Relaxed crystal structures

Cs2AuSbCl6 (I4/mmm), relaxed in r2SCAN:
{"group": "I4/mmm", "cell": {"a": 7.828, "c": 10.229}, "sites": [["Cs", "4d", 0, 0.5, 0.25], ["Au", "2a", 0, 0, 0], ["Sb", "2b", 0, 0, 0.5], ["Cl", "4e", 0, 0, 0.2376], ["Cl", "8h", 0.2619, 0.2619, 0]]}

Na2AgSbBr6 (C2/m), relaxed in r2SCAN+rVV10:
{"group": "C2/m", "cell": {"a": 7.124, "b": 12.543, "c": 6.856, "beta": 109.66}, "sites": [["Sb", "2a", 0, 0, 0], ["Na", "4g", 0, 0.3333, 0], ["Ag", "2d", 0, 0.5, 0.5], ["Br", "4i", 0.7553, 0, 0.2482], ["Br", "8j", 0.2428, 0.1595, 0.2536]]}

Cs2AgAsCl6 (Fm-3m), relaxed in r2SCAN+rVV10:
{"group": "Fm-3m", "cell": {"a": 10.343}, "sites": [["Cs", "8c", 0.25, 0.25, 0.25], ["Ag", "4a", 0, 0, 0], ["As", "4b", 0.5, 0.5, 0.5], ["Cl", "24e", 0.2581, 0, 0]]}

Na2AgSbI6 (R3), relaxed in r2SCAN:
{"group": "R3", "cell": {"a": 7.841, "c": 21.068}, "sites": [["Sb", "3a", 0, 0, 0], ["Ag", "3a", 0, 0, 0.5058], ["Na", "3a", 0, 0, 0.3142], ["Na", "3a", 0, 0, 0.8088], ["I", "9b", 0.0394, 0.339, 0.0808], ["I", "9b", 0.6561, 0.9669, 0.5788]]}

Cs2AgAsI6 (P-3m1), relaxed in r2SCAN+rVV10:
{"group": "P-3m1", "cell": {"a": 8.127, "c": 6.997}, "sites": [["Cs", "2d", "1/3", "2/3", 0.2547], ["Ag", "1a", 0, 0, 0], ["As", "1b", 0, 0, 0.5], ["I", "6i", 0.1682, 0.8318, 0.7339]]}

Cs2AgBiI6 (P-3m1), relaxed in r2SCAN+rVV10:
{"group": "P-3m1", "cell": {"a": 8.345, "c": 7.06}, "sites": [["Cs", "2d", "1/3", "2/3", 0.2619], ["Ag", "1a", 0, 0, 0], ["Bi", "1b", 0, 0, 0.5], ["I", "6i", 0.1731, 0.8269, 0.7513]]}
